Relaxed structures: Pm-3m PdCu3(100) on P-421m AgYTe2(001)

4 cells of PdCu3(100) on 1 of AgYTe2(001), with [001] along [100]; the film is strained by −2.8% and −2.8% in the plane and +3.4% along its normal. The learned potential PET-MAD placed the film on the substrate, for up to three pairs of terminations. DFT then relaxed up to 6 Å on each side of the interface, with the rest of the substrate held and the rest of the film rigid, and the same atoms of each slab alone.

The interface (10 Ag, 48 Cu, 16 Pd, 20 Te and 10 Y atoms), relaxed in r2SCAN+rVV10:
104
Lattice="7.1244 0 0 0 7.1244 0 0 0 50.4" pbc="T T F"
Te 2.019 1.553 7.081
Te 5.11 5.587 7.08
Y 7.122 3.567 7.94
Ag 0.001 0.004 8.442
Ag 3.559 3.57 8.434
Y 3.564 0.001 9.245
Te 5.609 2.054 9.91
Te 1.514 5.077 9.911
Te 2.12 1.442 11.777
Te 5.004 5.682 11.777
Y 0 3.562 12.164
Ag 0 0 13.101
Ag 3.562 3.562 13.101
Y 3.562 0 14.039
Te 5.682 2.12 14.425
Te 1.442 5.004 14.425
Te 2.12 1.442 16.411
Te 5.004 5.682 16.411
Y 0 3.562 16.797
Ag 0 0 17.735
Ag 3.562 3.562 17.735
Y 3.562 0 18.672
Te 5.682 2.12 19.059
Te 1.442 5.004 19.059
Te 2.12 1.442 21.045
Te 5.004 5.682 21.045
Y 0 3.562 21.431
Ag 0 0 22.369
Ag 3.562 3.562 22.369
Y 3.562 0 23.306
Te 5.698 2.093 23.657
Te 1.426 5.032 23.656
Te 2.294 1.641 25.648
Te 4.83 5.486 25.651
Ag 7.12 0.008 26.016
Y 0.002 3.565 25.957
Y 3.564 0.007 27.877
Ag 3.572 3.581 27.884
Te 5.952 1.835 28.11
Te 1.173 5.304 28.108
Pd 1.805 3.595 30.133
Pd 5.336 3.554 30.133
Pd 5.326 0.029 30.187
Pd 1.814 7.118 30.187
Cu 3.535 1.81 30.332
Cu 3.605 5.338 30.334
Cu 0.057 1.777 30.389
Cu 7.084 5.372 30.391
Cu 3.57 0.013 32.119
Cu 1.797 1.802 32.103
Cu 5.352 1.805 32.137
Cu 0.009 3.574 32.132
Cu 3.571 3.574 32.126
Cu 1.789 5.344 32.138
Cu 5.343 5.347 32.104
Cu 0.008 0.012 32.168
Pd 1.799 0.015 34.018
Pd 5.341 0.01 34.018
Cu 0.01 1.794 34.022
Cu 3.572 1.795 34.016
Pd 1.792 3.569 34.018
Pd 5.349 3.58 34.018
Cu 0.007 5.356 34.022
Cu 3.569 5.355 34.016
Cu 0.008 0.012 35.909
Cu 3.57 0.012 35.909
Cu 1.789 1.793 35.909
Cu 5.352 1.793 35.909
Cu 0.008 3.574 35.909
Cu 3.57 3.574 35.909
Cu 1.789 5.356 35.909
Cu 5.352 5.356 35.909
Pd 1.789 0.012 37.803
Pd 5.352 0.012 37.803
Cu 0.008 1.793 37.803
Cu 3.57 1.793 37.803
Pd 1.789 3.574 37.803
Pd 5.352 3.574 37.803
Cu 0.008 5.356 37.803
Cu 3.57 5.356 37.803
Cu 0.005 0.011 39.669
Cu 3.567 0.011 39.669
Cu 1.786 1.793 39.668
Cu 5.348 1.793 39.668
Cu 0.005 3.574 39.669
Cu 3.567 3.574 39.669
Cu 1.786 5.355 39.668
Cu 5.348 5.355 39.668
Cu 0.005 1.793 41.545
Cu 3.568 1.793 41.545
Cu 0.005 5.355 41.545
Cu 3.568 5.355 41.545
Pd 1.785 0.011 41.558
Pd 5.347 0.011 41.558
Pd 1.785 3.573 41.558
Pd 5.347 3.573 41.558
Cu 0.005 0.011 43.397
Cu 3.567 0.011 43.397
Cu 1.786 1.792 43.397
Cu 5.348 1.792 43.397
Cu 0.005 3.573 43.397
Cu 3.567 3.573 43.397
Cu 1.786 5.354 43.397
Cu 5.348 5.354 43.397

The slab of P-421m AgYTe2(001) alone (10 Ag, 20 Te and 10 Y atoms), relaxed in r2SCAN+rVV10:
40
Lattice="7.1244 0 0 0 7.1244 0 0 0 34.56" pbc="T T F"
Te 2.019 1.553 6.623
Te 5.11 5.587 6.622
Y 7.122 3.567 7.482
Ag 0.001 0.004 7.983
Ag 3.559 3.57 7.976
Y 3.564 0.001 8.787
Te 5.609 2.054 9.451
Te 1.514 5.077 9.453
Te 2.12 1.442 11.319
Te 5.004 5.682 11.319
Y 0 3.562 11.705
Ag 0 0 12.643
Ag 3.562 3.562 12.643
Y 3.562 0 13.58
Te 5.682 2.12 13.967
Te 1.442 5.004 13.967
Te 2.12 1.442 15.952
Te 5.004 5.682 15.952
Y 0 3.562 16.339
Ag 0 0 17.276
Ag 3.562 3.562 17.276
Y 3.562 0 18.214
Te 5.682 2.12 18.6
Te 1.442 5.004 18.6
Te 2.12 1.442 20.586
Te 5.004 5.682 20.586
Y 0 3.562 20.973
Ag 0 0 21.91
Ag 3.562 3.562 21.91
Y 3.562 0 22.847
Te 5.69 2.127 23.242
Te 1.435 4.994 23.242
Te 2.052 1.51 25.107
Te 5.077 5.613 25.102
Y -0.001 3.56 25.785
Ag 3.575 3.558 26.577
Ag 0.008 7.116 26.576
Y 3.565 7.12 27.077
Te 5.582 2.007 27.938
Te 1.551 5.099 27.938

The strained slab of Pm-3m PdCu3(100) alone (48 Cu and 16 Pd atoms), relaxed in r2SCAN+rVV10:
64
Lattice="7.1244 0 0 0 7.1244 0 0 0 26.88" pbc="T T F"
Pd 1.792 0.015 6.849
Pd 5.354 0.015 6.849
Pd 1.792 3.577 6.849
Pd 5.354 3.577 6.849
Cu 0.01 1.796 6.989
Cu 3.573 1.796 6.989
Cu 0.01 5.359 6.989
Cu 3.573 5.359 6.989
Cu 0.011 0.015 8.754
Cu 3.573 0.015 8.754
Cu 1.792 1.797 8.754
Cu 5.354 1.797 8.754
Cu 0.011 3.578 8.754
Cu 3.573 3.578 8.754
Cu 1.792 5.359 8.754
Cu 5.354 5.359 8.754
Cu 0.011 1.797 10.645
Cu 3.573 1.797 10.645
Cu 0.011 5.359 10.645
Cu 3.573 5.359 10.645
Pd 1.792 0.016 10.652
Pd 5.354 0.016 10.652
Pd 1.792 3.578 10.652
Pd 5.354 3.578 10.652
Cu 0.012 0.016 12.527
Cu 3.574 0.016 12.527
Cu 1.793 1.797 12.527
Cu 5.355 1.797 12.527
Cu 0.012 3.578 12.527
Cu 3.574 3.578 12.527
Cu 1.793 5.359 12.527
Cu 5.355 5.359 12.527
Pd 1.793 0.016 14.422
Pd 5.355 0.016 14.422
Cu 0.012 1.797 14.422
Cu 3.574 1.797 14.422
Pd 1.793 3.578 14.422
Pd 5.355 3.578 14.422
Cu 0.012 5.359 14.422
Cu 3.574 5.359 14.422
Cu 0.009 0.015 16.288
Cu 3.571 0.015 16.288
Cu 1.789 1.796 16.286
Cu 5.352 1.796 16.286
Cu 0.009 3.577 16.288
Cu 3.571 3.577 16.288
Cu 1.789 5.358 16.286
Cu 5.352 5.358 16.286
Pd 1.788 0.014 18.177
Pd 5.351 0.014 18.177
Cu 0.009 1.796 18.164
Cu 3.571 1.796 18.164
Pd 1.788 3.576 18.177
Pd 5.351 3.576 18.177
Cu 0.009 5.359 18.164
Cu 3.571 5.359 18.164
Cu 0.009 0.014 20.015
Cu 3.571 0.014 20.015
Cu 1.789 1.796 20.015
Cu 5.351 1.796 20.015
Cu 0.009 3.576 20.015
Cu 3.571 3.576 20.015
Cu 1.789 5.358 20.015
Cu 5.351 5.358 20.015

The interface (10 Ag, 48 Cu, 16 Pd, 20 Te and 10 Y atoms), relaxed in r2SCAN+rVV10:
104
Lattice="7.1244 0 0 0 7.1244 0 0 0 50.4" pbc="T T F"
Te 2.019 1.553 7.039
Te 5.11 5.587 7.038
Y 7.122 3.567 7.898
Ag 0.001 0.004 8.4
Ag 3.559 3.57 8.392
Y 3.564 0.001 9.203
Te 5.609 2.054 9.868
Te 1.514 5.077 9.869
Te 2.12 1.442 11.735
Te 5.004 5.682 11.735
Y 0 3.562 12.122
Ag 0 0 13.059
Ag 3.562 3.562 13.059
Y 3.562 0 13.996
Te 5.682 2.12 14.383
Te 1.442 5.004 14.383
Te 2.12 1.442 16.369
Te 5.004 5.682 16.369
Y 0 3.562 16.755
Ag 0 0 17.693
Ag 3.562 3.562 17.693
Y 3.562 0 18.63
Te 5.682 2.12 19.017
Te 1.442 5.004 19.017
Te 2.12 1.442 21.003
Te 5.004 5.682 21.003
Y 0 3.562 21.389
Ag 0 0 22.326
Ag 3.562 3.562 22.326
Y 3.562 0 23.264
Te 5.66 2.121 23.602
Te 1.462 4.991 23.61
Te 1.952 1.275 25.626
Te 5.195 5.823 25.574
Y 7.117 3.539 25.884
Ag 3.545 3.583 26.08
Y 3.609 7.088 27.802
Ag 0.185 0.157 28.115
Te 5.424 2.348 28.135
Te 1.679 4.793 28.071
Cu 5.423 0.027 30.19
Cu 1.883 0.129 30.226
Cu 0.088 1.839 30.194
Cu 3.639 1.835 30.212
Cu 3.646 5.446 30.244
Cu 0.088 5.462 30.17
Cu 1.892 3.578 30.258
Cu 5.406 3.72 30.25
Cu 0.086 0.083 32.098
Cu 3.647 0.079 32.099
Pd 1.861 1.87 32.096
Pd 5.433 1.863 32.106
Cu 0.083 3.641 32.072
Cu 3.649 3.644 32.115
Pd 1.853 5.419 32.117
Pd 5.445 5.424 32.086
Cu 1.866 0.084 33.991
Cu 5.425 0.075 33.988
Cu 0.089 1.857 33.992
Cu 3.642 1.854 33.989
Cu 1.861 3.637 34.002
Cu 5.429 3.647 33.995
Cu 0.075 5.425 33.996
Cu 3.653 5.428 33.987
Cu 0.083 0.079 35.888
Cu 3.645 0.079 35.888
Pd 1.864 1.86 35.888
Pd 5.426 1.86 35.888
Cu 0.083 3.641 35.888
Cu 3.645 3.641 35.888
Pd 1.864 5.422 35.888
Pd 5.426 5.422 35.888
Cu 1.864 0.079 37.782
Cu 5.426 0.079 37.782
Cu 0.083 1.86 37.782
Cu 3.645 1.86 37.782
Cu 1.864 3.641 37.782
Cu 5.426 3.641 37.782
Cu 0.083 5.422 37.782
Cu 3.645 5.422 37.782
Cu 0.082 0.079 39.642
Cu 3.644 0.079 39.642
Cu 0.082 3.641 39.642
Cu 3.644 3.641 39.642
Pd 1.864 1.859 39.651
Pd 5.426 1.859 39.651
Pd 1.864 5.421 39.651
Pd 5.426 5.421 39.651
Cu 1.86 0.079 41.532
Cu 5.422 0.079 41.532
Cu 0.079 1.86 41.532
Cu 3.641 1.86 41.532
Cu 1.86 3.641 41.532
Cu 5.422 3.641 41.532
Cu 0.079 5.422 41.532
Cu 3.641 5.422 41.532
Cu 0.079 0.079 43.273
Cu 3.641 0.079 43.273
Cu 0.079 3.641 43.273
Cu 3.641 3.641 43.273
Pd 1.859 1.859 43.447
Pd 5.422 1.859 43.447
Pd 1.859 5.422 43.447
Pd 5.422 5.422 43.447

The strained slab of Pm-3m PdCu3(100) alone (48 Cu and 16 Pd atoms), relaxed in r2SCAN+rVV10:
64
Lattice="7.1244 0 0 0 7.1244 0 0 0 26.88" pbc="T T F"
Cu 1.855 0.061 6.836
Cu 5.425 0.06 6.836
Cu 0.078 1.845 6.836
Cu 3.641 1.838 6.836
Cu 1.863 3.622 6.836
Cu 5.418 3.623 6.836
Cu 0.079 5.401 6.836
Cu 3.64 5.408 6.836
Cu 0.079 0.061 8.676
Cu 3.641 0.06 8.675
Pd 1.86 1.842 8.675
Pd 5.422 1.842 8.675
Cu 0.079 3.623 8.674
Cu 3.641 3.623 8.675
Pd 1.859 5.404 8.675
Pd 5.422 5.404 8.675
Cu 1.861 0.061 10.561
Cu 5.421 0.061 10.561
Cu 0.079 1.841 10.561
Cu 3.641 1.843 10.561
Cu 1.859 3.623 10.561
Cu 5.423 3.623 10.561
Cu 0.079 5.405 10.561
Cu 3.641 5.403 10.561
Cu 0.08 0.061 12.458
Cu 3.642 0.061 12.458
Pd 1.861 1.842 12.458
Pd 5.423 1.842 12.458
Cu 0.08 3.623 12.458
Cu 3.642 3.623 12.458
Pd 1.861 5.405 12.458
Pd 5.423 5.405 12.458
Cu 1.861 0.061 14.353
Cu 5.423 0.061 14.353
Cu 0.08 1.842 14.353
Cu 3.642 1.842 14.353
Cu 1.861 3.623 14.353
Cu 5.423 3.623 14.353
Cu 0.08 5.405 14.353
Cu 3.642 5.405 14.353
Cu 0.079 0.061 16.213
Cu 3.641 0.061 16.213
Pd 1.861 1.842 16.221
Pd 5.423 1.842 16.221
Cu 0.079 3.623 16.213
Cu 3.641 3.623 16.213
Pd 1.861 5.404 16.221
Pd 5.423 5.404 16.221
Cu 1.857 0.061 18.102
Cu 5.419 0.061 18.102
Cu 0.076 1.843 18.102
Cu 3.638 1.843 18.102
Cu 1.857 3.623 18.102
Cu 5.419 3.623 18.102
Cu 0.076 5.405 18.102
Cu 3.638 5.405 18.102
Cu 0.076 0.061 19.843
Cu 3.638 0.061 19.843
Cu 0.076 3.623 19.843
Cu 3.638 3.623 19.843
Pd 1.857 1.842 20.017
Pd 5.419 1.842 20.017
Pd 1.857 5.404 20.017
Pd 5.419 5.404 20.017
